Relaxed point defects in Sr5Ge2N6 (C2/c)

Each is one defect in a periodic cell, named by the atoms that it adds and removes. Nearby atoms may have rearranged, and its site needn't be the most stable one. Unless it was free, the lattice is the bulk crystal's, which may come from another functional.

One interstitial Sr atom (Ge12N36Sr31, charge +2), relaxed in r2SCAN:
79
Lattice="10.3798 0 0.0042 5.1899 9.8374 0.0021 -2.3932 0 13.3466" pbc="T T T"
Sr 4.54 1.708 0.156
N 8.351 0.56 0.777
N 7.911 6.975 0.798
N 2.835 3.896 0.905
Ge 7.925 2.446 1.021
Ge 13.063 5.9 0.964
Ge 7.851 8.957 1.007
N 4.32 6.424 1.64
N 9.513 3.131 1.687
N 9.481 9.493 1.7
N 6.37 2.797 2.031
N 11.634 6.549 1.993
N 6.358 9.536 1.984
Sr 11.827 9.489 2.197
Sr 11.494 3.957 2.85
Sr 6.305 7.149 2.878
Sr 4.434 4.226 3.043
Sr 9.8 0.86 3.33
Sr 9.797 7.366 3.473
Sr 8.226 3.981 3.707
Sr 2.851 0.475 3.788
Sr 13.351 7.159 3.896
Sr 5.921 1.799 4.296
N 2.915 2.918 4.619
N 12.961 9.726 4.552
N 8.02 6.277 4.719
N 10.149 3.038 4.908
N 4.896 6.206 4.918
N 9.947 9.583 5.142
Ge 1.362 2.414 5.6
Ge 6.51 5.656 5.624
Ge 11.616 9.01 5.697
N 1.149 0.447 5.814
N 6.516 3.681 5.79
N 11.563 7.049 5.759
Sr 9.883 4.919 6.643
Sr 8.688 1.449 6.745
Sr 3.48 4.726 6.68
Sr 4.793 8.111 6.744
Sr 8.58 7.982 6.771
Sr 4.339 1.623 6.979
N 1.662 2.732 7.482
N 6.662 6.014 7.505
N 12.005 9.289 7.558
Ge 1.453 0.775 7.694
Ge 6.717 4.023 7.678
Ge 11.896 7.312 7.654
N 8.36 3.503 8.347
N 3.128 6.708 8.303
N 3.031 0.136 8.455
N -0.072 0.272 8.648
N 10.367 6.749 8.602
N 5.212 3.441 8.651
Sr -0.036 2.692 9.584
Sr 5.069 5.858 9.566
Sr 10.224 9.107 9.632
Sr 3.331 8.96 9.909
Sr 8.567 5.697 9.959
Sr 3.508 2.47 10.288
Sr 6.976 2.579 10.379
Sr 1.672 5.911 10.416
Sr 6.811 9.309 10.505
N 6.778 0.224 11.266
N 6.763 6.827 11.29
N 1.635 3.542 11.44
N 3.639 6.732 11.586
N 8.88 3.475 11.664
N 3.669 0.196 11.809
Ge 5.35 0.784 12.323
Ge 5.234 7.34 12.276
Ge 0.088 4.104 12.369
N 10.299 6.075 12.432
N 5.236 2.804 12.477
N 5.118 9.298 12.49
Sr 8.34 7.841 13.093
Sr 7.215 4.869 13.223
Sr 8.554 1.485 13.306
Sr 3.373 4.834 13.271
Sr 2.31 8.326 13.313

One interstitial Ge atom (Ge13N36Sr30, charge +4), loosely relaxed in r2SCAN:
79
Lattice="10.3798 0 0.0042 5.1899 9.8374 0.0021 -2.3932 0 13.3466" pbc="T T T"
N 7.901 0.53 0.909
Ge 7.889 9.251 0.916
Ge 7.826 2.52 1.006
N 2.592 3.322 0.997
N 8.182 7.381 0.978
Ge 13.072 5.865 1.053
N 4.36 6.241 1.64
N 9.424 3.141 1.663
N 3.969 0.483 1.809
N 1.282 0.217 1.92
N 6.338 3.13 1.968
N 11.606 6.402 1.998
Ge 2.597 1.774 2.148
Sr 6.325 7.076 2.806
Sr 11.229 4.089 2.919
Sr 6.145 0.758 3.019
Sr 9.643 0.922 3.243
Sr 4.574 4.105 3.363
Sr 9.93 7.275 3.567
Sr 8.005 3.906 3.842
Sr 13.341 7.284 3.789
N 2.608 2.413 3.946
Sr 7.875 9.607 4.239
N 7.98 6.381 4.694
N 13.143 9.639 4.694
N 10.037 3.047 4.906
N 4.887 6.384 4.903
N 10.067 9.457 5.056
Ge 1.24 2.276 5.403
Ge 6.464 5.806 5.661
Ge 11.725 8.988 5.717
N 0.965 0.424 5.813
N 6.234 3.838 5.779
N 11.673 6.986 5.846
Sr 8.649 1.466 6.714
Sr 4.662 1.656 6.684
Sr 10.05 4.87 6.678
Sr 4.631 8.273 6.69
Sr 3.547 4.873 6.823
Sr 8.705 7.869 6.946
N 1.846 2.78 7.151
N 6.699 6.091 7.548
Ge 1.536 0.832 7.613
Ge 6.696 4.103 7.647
N 12.037 9.29 7.588
Ge 11.944 7.321 7.746
N 3.138 0.215 8.299
N 8.34 3.54 8.289
N 3.159 6.755 8.476
N 0.033 0.405 8.656
N 5.214 3.514 8.655
N 10.41 6.756 8.702
Sr -0.045 2.755 9.523
Sr 10.313 9.208 9.576
Sr 5.12 5.905 9.67
Sr 3.449 2.46 9.99
Sr 8.564 5.698 9.976
Sr 3.458 9.055 10.007
Sr 6.916 2.581 10.344
Sr 6.909 9.245 10.393
Sr 1.704 5.998 10.562
N 6.811 0.184 11.407
N 1.643 3.541 11.445
N 6.846 6.851 11.44
N 3.702 0.166 11.622
N 8.868 3.473 11.58
N 3.722 6.827 11.781
Ge 5.295 0.773 12.345
N 5.168 2.751 12.439
Ge 0.074 3.933 12.377
Ge 5.349 7.457 12.381
N 5.194 9.428 12.419
N 10.298 5.864 12.589
Sr 8.373 1.598 13.179
Sr 2.437 1.787 13.187
Sr 3.427 4.789 13.266
Sr 7.409 5.002 13.287
Sr 8.577 8.042 13.252
Sr 2.248 8.354 13.34

One interstitial Ge atom (Ge13N36Sr30, charge +2), loosely relaxed in r2SCAN:
79
Lattice="10.3798 0 0.0042 5.1899 9.8374 0.0021 -2.3932 0 13.3466" pbc="T T T"
Sr 9.775 5.013 0.098
Sr 4.478 8.221 0.095
N 3.005 3.586 0.72
N 7.946 0.436 0.804
Ge 7.763 2.402 0.974
N 8.354 7.383 0.971
Ge 7.895 9.267 0.951
Ge 2.794 5.655 1.101
N 4.236 0.445 1.379
N 9.345 3.03 1.721
N 4.388 6.238 1.795
Ge 4.12 2.333 1.887
N 6.173 2.925 1.975
N 11.621 6.078 2.039
N 6.386 9.659 1.963
Sr 6.341 0.465 2.811
Sr 11.559 3.701 2.887
Sr 6.368 7.212 2.876
Sr 9.854 7.205 3.41
Sr 9.814 0.821 3.457
Sr 8.067 3.878 3.802
Sr 13.331 7.097 3.845
Sr 4.762 4.224 3.867
Sr 2.847 0.612 3.962
N 13.203 9.545 4.649
N 8.039 6.314 4.73
N 10.074 9.495 4.825
N 2.818 3.117 4.923
N 10.047 3.149 4.963
N 4.946 6.472 5.102
Ge 11.691 8.991 5.593
Ge 1.247 2.581 5.743
N 1.011 0.612 5.805
Ge 6.554 5.869 5.767
N 6.398 3.862 5.851
N 11.625 7.028 5.863
Sr 4.775 1.716 6.596
Sr 8.598 1.554 6.715
Sr 9.801 5.025 6.699
Sr 8.734 8.079 6.725
Sr 4.564 8.374 6.719
Sr 3.3 4.899 6.843
N 11.907 9.435 7.43
Ge 1.482 0.842 7.649
N 1.46 2.84 7.631
Ge 6.681 4.134 7.723
N 6.882 6.117 7.654
Ge 11.889 7.459 7.728
N 3.166 0.301 8.196
N 8.26 3.493 8.406
N 3.112 6.925 8.486
N 5.132 3.596 8.629
N 0.071 0.221 8.718
N 10.352 6.937 8.689
Sr 10.39 9.383 9.48
Sr -0.201 2.627 9.57
Sr 3.266 2.536 9.699
Sr 5.04 5.932 9.681
Sr 8.587 5.695 9.956
Sr 7.072 8.882 10.094
Sr 3.556 9.061 10.243
Sr 6.811 2.729 10.499
Sr 1.681 6.122 10.511
N 1.56 3.667 11.156
N 6.826 0.287 11.375
N 6.841 6.717 11.445
N 3.702 0.055 11.495
N 8.828 3.519 11.74
N 3.732 6.781 11.862
Ge 0.11 4.108 12.25
Ge 5.235 0.758 12.277
Sr 1.862 1.413 12.436
Ge 5.385 7.393 12.428
N 5.273 9.377 12.371
N 5.085 2.719 12.461
N 10.474 6.036 12.611
Sr 3.247 4.62 13.243
Sr 8.59 8.035 13.24
Sr 8.366 1.507 13.336

One interstitial Ge atom (Ge13N36Sr30, charge +3, atomic moments summing to 0.7 μB), loosely relaxed in r2SCAN:
79
Lattice="10.3798 0 0.0042 5.1899 9.8374 0.0021 -2.3932 0 13.3466" pbc="T T T"
Sr 9.755 5.02 0.101
Sr 4.502 8.226 0.107
N 7.902 0.429 0.806
N 3.028 3.588 0.783
Ge 7.719 2.378 0.96
N 8.382 7.427 0.985
Ge 7.867 9.288 0.951
Ge 2.812 5.674 1.122
N 4.175 0.531 1.43
N 9.268 3.042 1.722
Ge 4.174 2.385 1.802
N 4.405 6.249 1.808
N 6.096 2.921 1.982
N 11.633 6.081 2.043
N 6.356 9.668 1.953
Sr 6.334 0.442 2.831
Sr 11.506 3.711 2.861
Sr 6.385 7.226 2.888
Sr 9.874 7.171 3.45
Sr 9.801 0.82 3.461
Sr 8.049 3.867 3.835
Sr 4.765 4.275 3.868
Sr 13.342 7.119 3.856
Sr 2.836 0.553 3.959
N 8.037 6.303 4.742
N 13.198 9.556 4.656
N 2.838 3.053 4.814
N 10.076 9.479 4.824
N 10.058 3.152 4.944
N 4.951 6.48 5.109
Ge 11.694 8.984 5.601
Ge 1.255 2.557 5.696
N 1.01 0.607 5.795
Ge 6.554 5.873 5.785
N 6.374 3.867 5.86
N 11.624 7.02 5.864
Sr 4.776 1.71 6.584
Sr 8.595 1.543 6.728
Sr 9.823 5.012 6.699
Sr 8.743 8.066 6.73
Sr 4.569 8.37 6.728
Sr 3.32 4.9 6.834
N 11.916 9.424 7.434
Ge 1.495 0.846 7.635
N 1.511 2.857 7.574
Ge 6.679 4.131 7.73
N 6.881 6.116 7.67
Ge 11.895 7.448 7.731
N 3.173 0.3 8.185
N 8.261 3.49 8.413
N 3.118 6.909 8.484
N 5.134 3.593 8.642
N 0.079 0.249 8.71
N 10.36 6.925 8.695
Sr 10.395 9.377 9.474
Sr -0.179 2.645 9.554
Sr 3.269 2.524 9.691
Sr 5.047 5.936 9.686
Sr 8.58 5.698 9.944
Sr 7.076 8.872 10.065
Sr 3.561 9.077 10.24
Sr 6.81 2.727 10.507
Sr 1.685 6.137 10.517
N 1.565 3.661 11.184
N 6.822 0.286 11.389
N 3.698 0.02 11.49
N 6.851 6.721 11.458
N 8.837 3.508 11.768
N 3.748 6.801 11.868
Ge 5.219 0.74 12.27
Ge 0.113 4.106 12.262
Sr 1.876 1.398 12.405
Ge 5.403 7.413 12.437
N 5.276 9.397 12.379
N 5.031 2.705 12.459
N 10.493 6.013 12.63
Sr 3.256 4.653 13.214
Sr 8.62 7.991 13.225
Sr 8.342 1.505 13.325

One interstitial Ge atom (Ge13N36Sr30, charge +1, atomic moments summing to 0.6 μB), loosely relaxed in r2SCAN:
79
Lattice="10.3798 0 0.0042 5.1899 9.8374 0.0021 -2.3932 0 13.3466" pbc="T T T"
Sr 10.884 1.627 0.052
Sr 9.843 5.002 0.085
Sr 4.488 8.242 0.054
N 8.063 0.42 0.77
N 2.276 3.873 0.751
Ge 7.879 2.35 1.03
Ge 13.009 5.764 1.039
N 8.204 7.242 0.957
Ge 7.929 9.162 0.996
N 4.429 0.067 1.476
N 4.307 6.185 1.742
Ge 4.533 2.076 1.807
N 9.423 3.034 1.764
N 11.562 6.437 2.028
N 6.471 9.658 2.033
N 6.363 2.705 2.156
Sr 6.547 0.219 2.819
Sr 11.491 3.927 2.94
Sr 6.279 7.192 2.866
Sr 9.7 7.371 3.253
Sr 9.915 0.835 3.54
Sr 4.721 4.175 3.743
Sr 8.077 3.848 3.828
Sr 2.936 0.68 3.908
Sr 13.293 7.077 3.86
N 8.017 6.312 4.705
N 13.3 9.502 4.736
N 2.809 3.127 4.835
N 10.132 9.517 4.886
N 10.042 3.119 5.02
N 4.92 6.429 5.058
Ge 11.737 8.977 5.647
Ge 1.276 2.576 5.729
Ge 6.529 5.845 5.729
N 1.092 0.603 5.806
N 6.338 3.856 5.83
N 11.663 7.011 5.89
Sr 4.768 1.736 6.584
Sr 9.811 5.05 6.667
Sr 8.718 8.084 6.696
Sr 4.591 8.333 6.709
Sr 8.616 1.525 6.757
Sr 3.353 4.894 6.82
N 11.985 9.405 7.49
N 1.545 2.852 7.611
N 6.818 6.13 7.621
Ge 1.513 0.855 7.657
Ge 6.667 4.142 7.698
Ge 11.905 7.428 7.749
N 3.18 0.288 8.213
N 8.265 3.515 8.34
N 3.125 6.887 8.496
N 5.133 3.576 8.625
N 0.075 0.268 8.717
N 10.347 6.916 8.674
Sr -0.181 2.698 9.54
Sr 10.377 9.356 9.491
Sr 5.028 5.903 9.685
Sr 3.271 2.534 9.754
Sr 8.565 5.723 9.975
Sr 7.056 8.912 10.116
Sr 3.537 9.072 10.216
Sr 6.812 2.715 10.466
Sr 1.653 6.106 10.528
N 6.815 0.304 11.333
N 1.529 3.674 11.293
N 6.795 6.74 11.426
N 3.68 0.176 11.492
N 8.787 3.575 11.544
N 3.69 6.727 11.833
Ge 5.254 0.801 12.272
Ge 10.361 4.21 12.262
Ge 5.326 7.344 12.424
N 5.22 9.333 12.431
Sr 1.738 1.389 12.456
N 5.141 2.753 12.539
N 10.371 6.2 12.499
Sr 8.573 8.076 13.225
Sr 3.223 4.577 13.272

N in place of one Sr atom (Ge12N37Sr29, charge +1), loosely relaxed in r2SCAN:
78
Lattice="10.3798 0 0.0042 5.1899 9.8374 0.0021 -2.3932 0 13.3466" pbc="T T T"
Sr 4.565 1.717 0.007
Sr 4.569 8.293 0.037
Sr 11.003 1.513 0.112
Sr 9.754 5.039 0.11
N 2.2 3.647 0.596
N 7.966 7.001 0.846
N 7.978 0.444 0.868
Ge 12.933 5.653 0.893
Ge 7.925 2.415 1.089
Ge 7.875 8.98 1.06
N 4.227 6.088 1.577
N 9.495 9.559 1.728
N 9.511 2.99 1.815
N 11.524 6.301 1.934
N 6.368 2.967 1.99
N 6.332 9.468 2.014
Sr 6.294 7.022 2.841
Sr 6.316 0.543 2.877
Sr 11.461 3.89 2.919
Sr 4.608 4.058 3.284
Sr 9.807 7.347 3.378
Sr 9.859 0.786 3.473
Sr 13.306 7.097 3.733
Sr 2.924 0.526 3.793
Sr 8.117 3.788 3.865
N 2.872 2.964 4.587
N 8.035 6.252 4.712
N 13.25 9.509 4.68
N 10.126 3.062 5.029
N 4.943 6.128 4.985
N 10.103 9.562 4.999
Ge 1.38 2.435 5.61
N 1.193 0.471 5.748
Ge 6.583 5.66 5.709
Ge 11.739 9.014 5.658
N 11.702 7.007 5.813
N 6.729 3.657 6.037
Sr 4.591 1.73 6.624
Sr 3.264 4.863 6.639
Sr 4.575 8.259 6.589
Sr 9.892 4.969 6.714
Sr 8.587 8.097 6.715
Sr 8.727 1.522 6.846
N 1.784 2.754 7.433
N 12.052 9.374 7.53
N 6.888 6.012 7.62
Ge 1.447 0.794 7.652
Ge 11.898 7.409 7.695
Ge 6.617 4.133 7.828
N 3.075 0.211 8.34
N 3.106 6.765 8.379
N -0.04 0.108 8.515
N 10.352 6.927 8.62
N 5.155 3.512 8.737
N 8.531 3.523 8.663
Sr 10.253 9.339 9.541
Sr 5.049 6.011 9.607
Sr 3.019 2.552 9.717
N 9.362 3.392 9.696
Sr 8.541 6.042 9.977
Sr 3.381 9.078 9.963
Sr 1.672 6.009 10.445
Sr 6.72 2.607 10.496
Sr 6.79 9.387 10.463
N 8.981 3.663 10.943
N 6.792 0.256 11.386
N 6.771 6.936 11.36
N 1.824 3.675 11.566
N 3.646 6.86 11.643
N 3.649 0.333 11.655
Ge 0.157 4.068 12.146
Ge 5.26 7.438 12.331
Ge 5.285 0.828 12.359
N 10.149 5.981 12.358
N 5.424 2.828 12.577
N 5.182 9.401 12.558
Sr 3.575 4.8 13.234
Sr 8.526 8.124 13.282

N in place of one Sr atom (Ge12N37Sr29, charge -1, atomic moments summing to 1.3 μB), loosely relaxed in r2SCAN:
78
Lattice="10.3798 0 0.0042 5.1899 9.8374 0.0021 -2.3932 0 13.3466" pbc="T T T"
Sr 4.495 8.324 0.048
Sr 9.799 5.033 0.101
Sr 10.899 1.605 0.17
N 2.421 3.723 0.754
N 8.067 7.005 0.828
N 7.988 0.509 0.861
Ge 12.964 5.727 0.976
Ge 7.918 8.983 1.004
Ge 7.939 2.476 1.092
N 4.253 6.218 1.575
N 9.508 9.581 1.725
N 9.524 3.031 1.857
N 11.511 6.352 1.949
N 6.338 9.504 1.884
N 6.383 3.053 1.957
Sr 6.273 7.08 2.77
Sr 6.285 0.639 2.862
Sr 11.439 3.967 2.995
Sr 4.604 4.093 3.313
Sr 9.789 7.369 3.402
Sr 9.868 0.802 3.538
Sr 13.26 7.229 3.726
Sr 2.905 0.543 3.758
Sr 8.075 3.822 3.962
N 2.83 2.961 4.584
N 7.929 6.307 4.613
N 13.195 9.617 4.672
N 4.815 6.37 4.818
N 10.069 9.605 4.945
N 10.094 3.051 5.052
Ge 1.357 2.416 5.607
Ge 6.406 5.805 5.571
Ge 11.697 9.069 5.639
N 1.185 0.47 5.719
N 6.159 3.854 5.747
N 11.562 7.088 5.774
Sr 4.602 1.717 6.58
Sr 3.506 4.797 6.616
Sr 8.655 7.94 6.694
Sr 4.576 8.211 6.696
Sr 8.772 1.487 7.024
Sr 10.151 4.703 6.99
N 6.518 6.154 7.449
N 1.675 2.737 7.453
N 12.013 9.372 7.509
Ge 1.512 0.74 7.615
Ge 6.591 4.158 7.607
Ge 11.873 7.395 7.661
N 3.165 0.193 8.257
N 8.201 3.636 8.298
N 3.047 6.669 8.304
N 0.091 0.03 8.549
N 5.091 3.551 8.614
N 10.336 6.888 8.643
Sr 5.047 5.992 9.54
Sr 10.349 9.318 9.512
Sr 3.033 2.562 9.685
Sr 8.66 5.666 9.988
Sr 6.817 2.654 10.314
Sr 7.029 9.134 10.302
Sr 3.704 9.429 10.379
Sr 1.735 6.162 10.482
N 9.281 2.168 11.092
N 6.86 6.723 11.334
N 6.766 0.222 11.399
N 9.121 3.409 11.366
N 3.666 0.394 11.617
N 1.909 3.782 11.562
N 3.717 6.943 11.662
Ge 5.298 0.902 12.333
Ge 0.303 4.174 12.287
Ge 5.391 7.373 12.301
N 10.203 6.038 12.421
N 5.503 9.336 12.466
N 5.562 2.87 12.561
Sr 2.045 1.634 13.22
Sr 3.614 4.799 13.241
Sr 8.517 8.133 13.273

N in place of one Sr atom (Ge12N37Sr29, charge -3), loosely relaxed in r2SCAN:
78
Lattice="10.3798 0 0.0042 5.1899 9.8374 0.0021 -2.3932 0 13.3466" pbc="T T T"
Sr 10.625 1.542 0.05
Sr 5.713 4.764 0.011
Sr 11.17 8.233 0.047
Sr 4.643 8.316 0.002
Sr 9.797 5.174 0.108
Sr 4.036 1.64 0.308
N 7.899 0.495 0.764
N 7.827 6.862 0.838
N 2.988 3.943 0.866
Ge 7.761 2.491 0.962
Ge 13.083 5.822 1.051
Ge 8.022 8.813 1.051
N 9.33 3.235 1.55
N 4.297 6.48 1.718
N 1.855 1.169 1.755
N 9.655 9.31 1.769
N 6.269 2.966 2
N 11.558 6.259 2.019
N 6.535 9.604 1.95
Sr 11.5 3.414 2.749
Sr 6.411 0.574 2.942
Sr 6.213 7.326 2.948
Sr 4.526 4.094 3.335
Sr 9.865 7.306 3.484
Sr 8.15 3.876 3.695
Sr 13.257 7.191 3.813
Sr 2.77 0.49 3.895
N 7.933 6.336 4.684
N 2.858 2.971 4.806
N 13.161 9.519 4.821
N 4.819 6.28 5.022
N 10.115 3.233 5.06
N 10.024 9.592 5.09
Ge 1.284 2.503 5.719
Ge 6.461 5.715 5.658
N 6.479 3.734 5.808
Ge 11.645 9.029 5.752
N 1.125 0.525 5.936
N 11.502 7.016 5.859
Sr 8.659 1.618 6.459
Sr 4.545 8.384 6.567
Sr 4.531 1.769 6.661
Sr 3.263 4.832 6.719
Sr 9.662 5.082 6.661
Sr 8.505 8.119 6.751
N 6.811 6.039 7.532
N 1.593 2.807 7.623
N 11.963 9.298 7.64
Ge 6.684 4.063 7.698
Ge 11.822 7.342 7.72
Ge 1.477 0.841 7.767
N 3.097 0.23 8.399
N 8.288 3.494 8.408
N 3.071 6.77 8.372
N -0.03 0.258 8.733
N 5.149 3.542 8.653
N 10.311 6.803 8.697
Sr 5.057 5.955 9.521
Sr -0.147 2.658 9.604
Sr 10.219 9.215 9.581
Sr 3.273 9.038 9.873
Sr 3.373 2.454 10.147
Sr 8.577 5.713 10.092
Sr 6.869 2.719 10.494
Sr 1.667 5.948 10.464
Sr 6.845 9.19 10.513
N 6.737 0.285 11.303
N 6.736 6.738 11.323
N 1.564 3.582 11.361
N 3.617 0.208 11.596
N 3.609 6.806 11.609
N 8.847 3.534 11.736
Ge 5.203 0.84 12.274
Ge 5.241 7.303 12.313
N 5.094 2.796 12.405
Ge 0.09 4.147 12.37
N 10.357 6.138 12.489
N 5.317 9.238 12.552

N in place of one Sr atom (Ge12N37Sr29, charge -5), loosely relaxed in r2SCAN:
78
Lattice="10.3798 0 0.0042 5.1899 9.8374 0.0021 -2.3932 0 13.3466" pbc="T T T"
Sr 9.617 4.969 0.115
N 2.848 3.765 0.597
Ge 13.025 5.731 0.687
N 7.867 0.507 0.823
N 8.073 6.956 0.985
Ge 7.913 2.465 1.094
Ge 7.865 8.927 1.11
N 4.236 6.261 1.593
N 9.473 9.593 1.741
N 9.537 2.957 1.831
N 11.508 6.197 1.848
N 6.429 3.043 2.073
N 6.353 9.493 2.073
Sr 11.545 3.868 2.786
Sr 6.205 7.051 2.775
Sr 6.25 0.641 2.865
Sr 4.545 4.093 3.181
Sr 9.749 7.272 3.299
Sr 9.848 0.816 3.46
Sr 13.224 7.155 3.605
Sr 2.895 0.481 3.813
Sr 8.118 3.835 3.952
N 2.846 2.925 4.567
N 7.887 6.293 4.619
N 13.175 9.576 4.606
N 4.758 6.291 4.803
N 10.055 9.557 4.949
N 10.116 3.097 5.053
Ge 6.361 5.741 5.545
Ge 1.356 2.421 5.585
Ge 11.689 9.006 5.591
N 1.146 0.481 5.689
N 6.167 3.79 5.747
N 11.603 7.056 5.723
Sr 4.612 1.658 6.619
Sr 3.515 4.758 6.607
Sr 4.537 8.139 6.653
Sr 8.624 7.847 6.75
Sr 8.714 1.409 6.926
Sr 10.188 4.576 7.234
N 1.712 2.699 7.436
N 6.476 6.107 7.407
N 11.989 9.365 7.451
Ge 1.489 0.693 7.585
Ge 6.583 4.116 7.619
Ge 11.866 7.374 7.616
N 8.197 3.503 8.223
N 3.056 6.656 8.234
N 3.122 0.142 8.262
N 5.203 9.819 8.427
N 5.085 3.561 8.637
N 10.318 6.927 8.579
Sr 10.346 9.387 9.531
Sr 5.057 6.04 9.568
Sr 2.97 2.606 9.752
Sr 7.004 2.854 10.425
Sr 8.846 5.944 10.442
Sr 1.699 6.325 10.508
Sr 6.848 9.449 10.498
Sr 3.828 9.647 10.463
N 1.808 4.107 11.265
N 6.842 0.443 11.364
N 6.839 6.908 11.407
N 0.211 1.673 11.46
N 3.692 0.414 11.566
N 3.733 6.775 11.684
Ge 0.152 3.474 11.834
N 8.731 3.953 11.794
Ge 5.291 0.98 12.293
Ge 5.319 7.301 12.421
N 10.468 6.809 12.481
N 5.345 2.921 12.589
N 5.116 9.159 12.652
Sr 3.266 4.744 13.179
Sr 2.005 1.647 13.257
Sr 8.724 1.592 13.298
Sr 8.594 8.198 13.325
Sr 2.032 8.308 13.331

N in place of one Sr atom (Ge12N37Sr29, charge -2, atomic moments summing to 0.6 μB), loosely relaxed in r2SCAN:
78
Lattice="10.3798 0 0.0042 5.1899 9.8374 0.0021 -2.3932 0 13.3466" pbc="T T T"
Sr 4.421 8.295 0.031
Sr 9.814 4.994 0.071
Sr 10.858 1.639 0.177
N 2.393 3.763 0.732
N 8.105 6.982 0.845
N 7.947 0.516 0.868
Ge 12.963 5.736 0.97
Ge 7.927 8.951 0.998
Ge 7.938 2.484 1.106
N 4.246 6.208 1.607
N 9.493 9.598 1.72
N 9.522 3.027 1.888
N 6.335 9.485 1.852
N 6.418 3.095 2.003
N 11.509 6.364 1.956
Sr 6.253 0.667 2.836
Sr 6.266 7.059 2.754
Sr 11.449 3.984 2.988
Sr 4.613 4.097 3.322
Sr 9.774 7.369 3.376
Sr 9.866 0.796 3.534
Sr 2.899 0.529 3.743
Sr 13.253 7.238 3.719
Sr 8.092 3.825 3.982
N 2.837 2.943 4.582
N 7.917 6.313 4.625
N 13.175 9.628 4.643
N 4.806 6.382 4.823
N 10.057 9.607 4.939
N 10.106 3.052 5.067
Ge 1.364 2.402 5.606
Ge 6.392 5.814 5.578
Ge 11.689 9.066 5.617
N 1.18 0.463 5.71
N 6.147 3.863 5.746
N 11.541 7.093 5.749
Sr 4.613 1.7 6.585
Sr 3.536 4.77 6.616
Sr 8.691 7.92 6.683
Sr 4.578 8.177 6.738
Sr 8.764 1.462 7.014
Sr 10.212 4.663 7.046
N 1.709 2.717 7.451
N 6.486 6.154 7.459
N 12.019 9.361 7.482
Ge 1.533 0.721 7.605
Ge 6.59 4.147 7.61
Ge 11.868 7.382 7.635
N 3.189 0.176 8.234
N 8.224 3.626 8.237
N 3.029 6.616 8.263
N 0.101 0.031 8.542
N 5.103 3.529 8.617
N 10.331 6.904 8.631
Sr 10.389 9.351 9.507
Sr 5.021 5.965 9.558
Sr 3.048 2.554 9.71
Sr 8.672 5.632 9.984
Sr 7.077 9.055 10.245
Sr 6.934 2.68 10.382
Sr 1.748 6.224 10.488
Sr 3.815 9.63 10.519
N 9.288 2.18 11.237
N 6.867 6.672 11.322
N 6.737 0.181 11.423
N 9.07 3.518 11.38
N 1.895 3.834 11.541
N 3.632 0.429 11.598
N 3.728 6.932 11.697
Ge 0.25 4.216 12.234
Ge 5.272 0.906 12.333
Ge 5.414 7.327 12.307
N 10.259 6.145 12.441
N 5.591 9.269 12.454
N 5.56 2.871 12.578
Sr 1.823 1.597 13.076
Sr 3.565 4.761 13.247
Sr 8.515 8.161 13.268

N in place of one Sr atom (Ge12N37Sr29, charge -4, atomic moments summing to 0.7 μB), loosely relaxed in r2SCAN:
78
Lattice="10.3798 0 0.0042 5.1899 9.8374 0.0021 -2.3932 0 13.3466" pbc="T T T"
Sr 4.792 1.785 0.051
Sr 9.624 4.953 0.087
N 2.893 3.88 0.716
Ge 13.037 5.819 0.743
N 7.871 0.494 0.801
N 8.007 7.011 0.921
Ge 7.821 9.007 0.992
Ge 7.925 2.446 1.08
N 4.243 6.358 1.625
N 9.462 9.618 1.62
N 9.533 2.97 1.807
N 11.493 6.243 1.85
N 6.373 9.585 2.037
N 6.425 3.011 2.062
Sr 11.551 3.868 2.768
Sr 6.197 7.159 2.79
Sr 6.282 0.585 2.866
Sr 4.565 4.123 3.212
Sr 9.68 7.301 3.178
Sr 9.846 0.84 3.446
Sr 13.2 7.166 3.644
Sr 2.92 0.53 3.765
Sr 8.12 3.84 3.926
N 2.861 2.954 4.576
N 7.899 6.307 4.598
N 13.189 9.59 4.652
N 4.764 6.312 4.805
N 10.067 9.513 4.922
N 10.123 3.077 5.021
Ge 6.373 5.757 5.525
Ge 1.371 2.435 5.586
Ge 11.699 9.003 5.625
N 1.186 0.484 5.716
N 6.19 3.806 5.739
N 11.693 7.045 5.813
Sr 4.608 1.67 6.612
Sr 3.504 4.84 6.638
Sr 4.619 8.194 6.612
Sr 8.615 7.892 6.724
Sr 8.697 1.481 6.923
Sr 10.165 4.66 7.099
N 1.703 2.756 7.44
N 6.466 6.141 7.384
N 11.932 9.403 7.502
Ge 1.459 0.75 7.626
Ge 6.602 4.15 7.603
Ge 11.882 7.411 7.689
N 8.224 3.602 8.242
N 3.08 0.179 8.291
N 3.109 6.829 8.376
N -0.052 0.088 8.474
N 5.113 3.563 8.617
N 10.334 6.877 8.61
Sr 5.12 5.987 9.563
Sr 10.221 9.301 9.568
Sr 3.098 2.553 9.755
Sr 3.474 9.08 10.089
Sr 7.038 2.785 10.376
Sr 8.788 5.837 10.367
Sr 1.645 6.085 10.504
Sr 6.688 9.556 10.607
N 6.834 0.393 11.304
N 1.82 3.884 11.37
N 6.825 6.927 11.399
N 3.695 0.393 11.566
N 3.71 6.637 11.615
N 0.489 1.67 11.829
N 8.763 3.831 11.824
Ge 0.174 3.506 12.158
Ge 5.312 0.948 12.263
N 10.49 6.748 12.445
Ge 5.258 7.274 12.368
N 4.828 9.114 12.539
N 5.326 2.894 12.569
Sr 8.669 1.452 13.192
Sr 8.596 8.168 13.248
Sr 3.291 4.799 13.253
Sr 2.055 8.297 13.287
